Relaxed structures: CsBaTeF

In CsBaTeF, a fraction x of the Ba atoms was replaced by Sr. Every composition used one cell of 8 atoms with 2 of these sites, and the atoms and the lattice relaxed.

CsBaTeF (P4/nmm), relaxed in PBEsol (VASP):
{"group": "P4/nmm", "origin": 2, "cell": {"a": 4.94, "c": 10.719}, "sites": [["Ba", "2c", 0.25, 0.25, 0.5984], ["Cs", "2a", 0.25, 0.75, 0], ["F", "2b", 0.25, 0.75, 0.5], ["Te", "2c", 0.25, 0.25, 0.2464]]}

CsBaTeF (P4/nmm), relaxed in LDA (Quantum ESPRESSO):
{"group": "P4/nmm", "origin": 2, "cell": {"a": 4.854, "c": 10.608}, "sites": [["Ba", "2c", 0.25, 0.25, 0.6], ["Cs", "2a", 0.25, 0.75, 0], ["F", "2b", 0.25, 0.75, 0.5], ["Te", "2c", 0.25, 0.25, 0.2467]]}

CsBaTeF (P4/nmm), relaxed in vdW-DF3-opt2 (Quantum ESPRESSO):
{"group": "P4/nmm", "origin": 2, "cell": {"a": 4.971, "c": 10.835}, "sites": [["Ba", "2c", 0.25, 0.25, 0.6006], ["Cs", "2a", 0.25, 0.75, 0], ["F", "2b", 0.25, 0.75, 0.5], ["Te", "2c", 0.25, 0.25, 0.246]]}

CsBaTeF (P4/nmm), relaxed in SCAN0 (VASP):
{"group": "P4/nmm", "origin": 2, "cell": {"a": 4.997, "c": 10.88}, "sites": [["Ba", "2c", 0.25, 0.25, 0.5956], ["Cs", "2a", 0.25, 0.75, 0], ["F", "2b", 0.25, 0.75, 0.5], ["Te", "2c", 0.25, 0.25, 0.2462]]}

Cs2BaSrTe2F2 (P4mm), unstable to distortion according to a learned potential, relaxed in LDA (Quantum ESPRESSO):
{"group": "P4mm", "cell": {"a": 4.777, "c": 10.507}, "sites": [["Ba", "1a", 0, 0, 0.5993], ["Cs", "2c", 0, 0.5, 0.0028], ["F", "2c", 0, 0.5, 0.4926], ["Sr", "1b", 0.5, 0.5, 0.4106], ["Te", "1a", 0, 0, 0.2503], ["Te", "1b", 0.5, 0.5, 0.749]]}

Cs2BaSrTe2F2 (P4mm), unstable to distortion according to a learned potential, relaxed in vdW-DF3-opt2 (Quantum ESPRESSO):
{"group": "P4mm", "cell": {"a": 4.893, "c": 10.731}, "sites": [["Ba", "1a", 0, 0, 0.5999], ["Cs", "2c", 0, 0.5, 0.0027], ["F", "2c", 0, 0.5, 0.4928], ["Sr", "1b", 0.5, 0.5, 0.4103], ["Te", "1a", 0, 0, 0.2492], ["Te", "1b", 0.5, 0.5, 0.7496]]}

Cs2BaSrTe2F2 (P4mm), unstable to distortion according to a learned potential, relaxed in r2SCAN (VASP):
{"group": "P4mm", "cell": {"a": 4.959, "c": 10.803}, "sites": [["Ba", "1a", 0, 0, 0.5945], ["Cs", "2c", 0, 0.5, 0.0023], ["F", "2c", 0, 0.5, 0.4939], ["Sr", "1b", 0.5, 0.5, 0.415], ["Te", "1a", 0, 0, 0.2495], ["Te", "1b", 0.5, 0.5, 0.7486]]}

Cs2BaSrTe2F2 (P4mm), unstable to distortion according to a learned potential, relaxed in SCAN0 (VASP):
{"group": "P4mm", "cell": {"a": 4.931, "c": 10.79}, "sites": [["Ba", "1a", 0, 0, 0.5949], ["Cs", "2c", 0, 0.5, 0.0019], ["F", "2c", 0, 0.5, 0.4943], ["Sr", "1b", 0.5, 0.5, 0.4147], ["Te", "1a", 0, 0, 0.2488], ["Te", "1b", 0.5, 0.5, 0.7493]]}

CsSrTeF (P4/nmm), unstable to distortion according to a learned potential, relaxed in vdW-DF3-opt2 (Quantum ESPRESSO):
{"group": "P4/nmm", "origin": 2, "cell": {"a": 4.81, "c": 10.633}, "sites": [["Cs", "2a", 0.25, 0.75, 0], ["F", "2b", 0.25, 0.75, 0.5], ["Sr", "2c", 0.25, 0.25, 0.5891], ["Te", "2c", 0.25, 0.25, 0.2534]]}

CsSrTeF (P4/nmm), unstable to distortion according to a learned potential, relaxed in r2SCAN (VASP):
{"group": "P4/nmm", "origin": 2, "cell": {"a": 4.882, "c": 10.706}, "sites": [["Cs", "2a", 0.25, 0.75, 0], ["F", "2b", 0.25, 0.75, 0.5], ["Sr", "2c", 0.25, 0.25, 0.5842], ["Te", "2c", 0.25, 0.25, 0.2539]]}

CsSrTeF (P4/nmm), unstable to distortion according to a learned potential, relaxed in SCAN0 (VASP):
{"group": "P4/nmm", "origin": 2, "cell": {"a": 4.851, "c": 10.682}, "sites": [["Cs", "2a", 0.25, 0.75, 0], ["F", "2b", 0.25, 0.75, 0.5], ["Sr", "2c", 0.25, 0.25, 0.5843], ["Te", "2c", 0.25, 0.25, 0.2533]]}

CsSrTeF (P4/nmm), unstable to distortion according to a learned potential, relaxed in HSE06 (VASP):
{"group": "P4/nmm", "origin": 2, "cell": {"a": 4.893, "c": 10.678}, "sites": [["Cs", "2a", 0.25, 0.75, 0], ["F", "2b", 0.25, 0.75, 0.5], ["Sr", "2c", 0.25, 0.25, 0.584], ["Te", "2c", 0.25, 0.25, 0.2519]]}

CsSrTeF (P4/nmm), unstable to distortion according to a learned potential, relaxed in LDA (SIESTA):
{"group": "P4/nmm", "origin": 2, "cell": {"a": 4.693, "c": 10.426}, "sites": [["Cs", "2a", 0.25, 0.75, 0], ["F", "2b", 0.25, 0.75, 0.5], ["Sr", "2c", 0.25, 0.25, 0.591], ["Te", "2c", 0.25, 0.25, 0.2541]]}
